Relaxed crystal structures

Y3CuAs2O2 (Cmmm), relaxed in r2SCAN+rVV10:
{"group": "Cmmm", "cell": {"a": 8.5, "b": 8.987, "c": 3.76}, "sites": [["Y", "2a", 0, 0, 0], ["Y", "4f", 0.25, 0.25, 0.5], ["Cu", "2c", 0.5, 0, 0.5], ["As", "4i", 0, 0.3159, 0], ["O", "4h", 0.1682, 0, 0.5]]}

Y3CuAs2O2 (P63mc), relaxed in r2SCAN+rVV10:
{"group": "P6_3mc", "cell": {"a": 3.977, "c": 20.997}, "sites": [["Y", "2b", "1/3", "2/3", 0], ["Y", "2a", 0, 0, 0.1318], ["Y", "2a", 0, 0, 0.3338], ["Cu", "2b", "1/3", "2/3", 0.2346], ["As", "2b", "1/3", "2/3", 0.7386], ["As", "2b", "1/3", "2/3", 0.4096], ["O", "2a", 0, 0, 0.0292], ["O", "2b", "1/3", "2/3", 0.1102]]}

Y3CuAs2O2 (C2/m), relaxed in r2SCAN+rVV10:
{"group": "C2/m", "cell": {"a": 21.07, "b": 3.937, "c": 7.283, "beta": 103.19}, "sites": [["Y", "4i", 0.3306, 0, 0.5252], ["Y", "4i", 0.3819, 0, 0.023], ["Y", "4i", 0.53, 0.5, 0.2474], ["Cu", "4i", 0.2769, 0.5, 0.1424], ["As", "4i", 0.2853, 0.5, 0.787], ["As", "4i", 0.3916, 0.5, 0.3519], ["O", "4i", 0.4231, 0, 0.7525], ["O", "4i", 0.4397, 0.5, 0.0208]]}

Y3CuAs2O2 (P21/m), relaxed in r2SCAN+rVV10:
{"group": "P2_1/m", "cell": {"a": 6.837, "b": 3.948, "c": 10.85, "beta": 102.25}, "sites": [["Y", "2e", 0.2548, 0.25, -0.0044], ["Y", "2e", 0.3812, 0.25, 0.3682], ["Y", "2e", 0.8643, 0.75, 0.3705], ["Cu", "2e", 0.9791, 0.25, 0.1871], ["As", "2e", 0.6316, 0.25, 0.1731], ["As", "2e", 0.1573, 0.75, 0.1696], ["O", "2e", 0.0524, 0.25, 0.4147], ["O", "2e", 0.5594, 0.75, 0.4224]]}

Y3CuAs2O2 (R3m), relaxed in r2SCAN+rVV10:
{"group": "R3m", "cell": {"a": 3.965, "c": 31.895}, "sites": [["Y", "3a", 0, 0, 0], ["Y", "3a", 0, 0, 0.7534], ["Y", "3a", 0, 0, 0.8864], ["Cu", "3a", 0, 0, 0.1537], ["As", "3a", 0, 0, 0.4906], ["As", "3a", 0, 0, 0.2715], ["O", "3a", 0, 0, 0.6855], ["O", "3a", 0, 0, 0.0727]]}

Y3CuAs2O2 (P21/m), relaxed in r2SCAN+rVV10:
{"group": "P2_1/m", "cell": {"a": 6.864, "b": 3.962, "c": 52.74, "beta": 87.54}, "sites": [["Y", "2e", 0.2503, 0.25, 0], ["Y", "2e", 0.8957, 0.25, 0.0648], ["Y", "2e", 0.3944, 0.75, 0.065], ["Y", "2e", 0.5436, 0.25, 0.1295], ["Y", "2e", 0.0358, 0.75, 0.1302], ["Y", "2e", 0.5223, 0.25, 0.2044], ["Y", "2e", 0.0056, 0.75, 0.2039], ["Y", "2e", 0.164, 0.25, 0.2563], ["Y", "2e", 0.6633, 0.75, 0.2572], ["Y", "2e", 0.1364, 0.25, 0.3388], ["Y", "2e", 0.6367, 0.75, 0.3389], ["Y", "2e", 0.4524, 0.25, 0.3916], ["Y", "2e", 0.9525, 0.75, 0.3916], ["Y", "2e", 0.4254, 0.25, 0.4736], ["Y", "2e", 0.9254, 0.75, 0.4736], ["Cu", "2e", 0.1938, 0.25, 0.1671], ["Cu", "2e", 0.4833, 0.25, 0.2977], ["Cu", "2e", 0.9838, 0.75, 0.2973], ["Cu", "2e", 0.1056, 0.25, 0.4326], ["Cu", "2e", 0.6056, 0.75, 0.4326], ["As", "2e", 0.5721, 0.25, 0.0327], ["As", "2e", 0.0729, 0.75, 0.0325], ["As", "2e", 0.2166, 0.25, 0.098], ["As", "2e", 0.7185, 0.75, 0.0976], ["As", "2e", 0.8525, 0.25, 0.1652], ["As", "2e", 0.3779, 0.75, 0.1648], ["As", "2e", 0.8167, 0.25, 0.2984], ["As", "2e", 0.3163, 0.75, 0.2984], ["As", "2e", 0.7722, 0.25, 0.4328], ["As", "2e", 0.2722, 0.75, 0.4328], ["O", "2e", 0.177, 0.25, 0.2141], ["O", "2e", 0.6782, 0.75, 0.2155], ["O", "2e", 0.4994, 0.25, 0.2471], ["O", "2e", 0.001, 0.75, 0.247], ["O", "2e", 0.4665, 0.25, 0.3496], ["O", "2e", 0.9661, 0.75, 0.3497], ["O", "2e", 0.1226, 0.25, 0.3813], ["O", "2e", 0.6225, 0.75, 0.3813], ["O", "2e", 0.0886, 0.25, 0.4842], ["O", "2e", 0.5886, 0.75, 0.4842]]}

Y3CuAs2O2 (Pnma), relaxed in r2SCAN+rVV10:
{"group": "Pnma", "cell": {"a": 8.404, "b": 3.998, "c": 17.365}, "sites": [["Y", "4c", 0.0123, 0.25, 0.7196], ["Y", "4c", 0.8362, 0.75, 0.8619], ["Y", "4c", 0.1318, 0.25, 0.9362], ["Cu", "4c", 0.4566, 0.75, 0.9213], ["As", "4c", 0.2699, 0.75, 0.8025], ["As", "4c", 0.3748, 0.75, 0.0626], ["O", "4c", 0.9579, 0.25, 0.8407], ["O", "4c", 0.0077, 0.75, 0.9512]]}

Y3CuAs2O2 (P21/c), relaxed in r2SCAN+rVV10:
{"group": "P2_1/a", "cell": {"a": 6.843, "b": 7.893, "c": 10.847, "beta": 102.04}, "sites": [["Y", "4e", 0.2475, 0.127, -0.0014], ["Y", "4e", 0.376, 0.1175, 0.368], ["Y", "4e", 0.3715, 0.6317, 0.3708], ["Cu", "4e", 0.9796, 0.1262, 0.1873], ["As", "4e", 0.6329, 0.1118, 0.1705], ["As", "4e", 0.6452, 0.6304, 0.1726], ["O", "4e", 0.0548, 0.1241, 0.4146], ["O", "4e", 0.0581, 0.6264, 0.4226]]}

Y3CuAs2O2 (P-6m2), relaxed in r2SCAN+rVV10:
{"group": "P-6m2", "cell": {"a": 3.964, "c": 21.177}, "sites": [["Y", "2g", 0, 0, 0.1043], ["Y", "2h", "1/3", "2/3", 0.235], ["Y", "2g", 0, 0, 0.4006], ["Cu", "1c", "1/3", "2/3", 0], ["Cu", "1f", "2/3", "1/3", 0.5], ["As", "1e", "2/3", "1/3", 0], ["As", "2i", "2/3", "1/3", 0.3272], ["As", "1d", "1/3", "2/3", 0.5], ["O", "2h", "1/3", "2/3", 0.1285], ["O", "2g", 0, 0, 0.2078]]}

Y3CuAs2O2 (Pnma), relaxed in r2SCAN+rVV10:
{"group": "Pnma", "cell": {"a": 12.563, "b": 3.996, "c": 11.581}, "sites": [["Y", "4c", 0.8914, 0.25, 0.3981], ["Y", "4c", 0.0387, 0.25, 0.1199], ["Y", "4c", 0.1908, 0.25, 0.8466], ["Cu", "4c", 0.1361, 0.25, 0.4135], ["As", "4c", 0.0614, 0.75, 0.3418], ["As", "4c", 0.2325, 0.75, 0.0693], ["O", "4c", 0.8708, 0.25, 0.2109], ["O", "4c", 0.0372, 0.25, 0.9297]]}

Y3CuAs2O2 (Amm2), relaxed in r2SCAN+rVV10:
{"group": "Amm2", "cell": {"a": 3.924, "b": 3.869, "c": 19.225}, "sites": [["Y", "2a", 0, 0, 0], ["Y", "2b", 0.5, 0, 0.2046], ["Y", "2b", 0.5, 0, 0.3871], ["Cu", "2a", 0, 0, 0.6496], ["As", "2b", 0.5, 0, 0.5856], ["As", "2a", 0, 0, 0.7751], ["O", "2a", 0, 0, 0.4398], ["O", "2b", 0.5, 0, 0.94]]}

Y3CuAs2O2 (Pnma), relaxed in r2SCAN+rVV10:
{"group": "Pnma", "cell": {"a": 8.271, "b": 4.018, "c": 17.677}, "sites": [["Y", "4c", 0.0302, 0.25, 0.079], ["Y", "4c", 0.3226, 0.25, 0.9075], ["Y", "4c", 0.3349, 0.25, 0.2455], ["Cu", "4c", 0.2036, 0.25, 0.6248], ["As", "4c", 0.3941, 0.25, 0.0744], ["As", "4c", 0.4139, 0.25, 0.7256], ["O", "4c", 0.0696, 0.25, 0.9551], ["O", "4c", 0.2825, 0.25, 0.3677]]}
